Relaxed crystal structures

Ti3Ta2C4 (C2/m), relaxed in PBEsol:
{"group": "C2/m", "cell": {"a": 10.288, "b": 3.083, "c": 7.573, "beta": 121.27}, "sites": [["Ti", "2a", 0, 0, 0], ["Ta", "4i", 0.2013, 0, 0.8023], ["Ti", "4i", 0.3914, 0, 0.6133], ["C", "4i", 0.2034, 0, 0.3038], ["C", "4i", 0.4019, 0, 0.1005]]}

Ti5NbC3 (C2/m), relaxed in r2SCAN:
{"group": "C2/m", "cell": {"a": 5.349, "b": 9.273, "c": 10.321, "beta": 110.17}, "sites": [["Nb", "4i", 0.7505, 0, 0.1285], ["Ti", "8j", 0.7552, 0.3341, 0.1331], ["Ti", "4i", 0.2446, 0, 0.3685], ["Ti", "8j", 0.2444, 0.332, 0.3685], ["C", "4i", 0.5003, 0, 0.2554], ["C", "8j", 0.5019, 0.332, 0.2522]]}

Ti5NbC3 (C2/m), no spin, relaxed in r2SCAN:
{"group": "C2/m", "cell": {"a": 5.308, "b": 9.34, "c": 10.05, "beta": 105.17}, "sites": [["Nb", "4i", 0.8126, 0, 0.129], ["Ti", "8j", 0.8147, 0.3337, 0.1326], ["Ti", "4i", 0.2669, 0, 0.3693], ["Ti", "8j", 0.2634, 0.3318, 0.3687], ["C", "4i", 0.5391, 0, 0.2537], ["C", "8j", 0.5406, 0.3329, 0.2522]]}
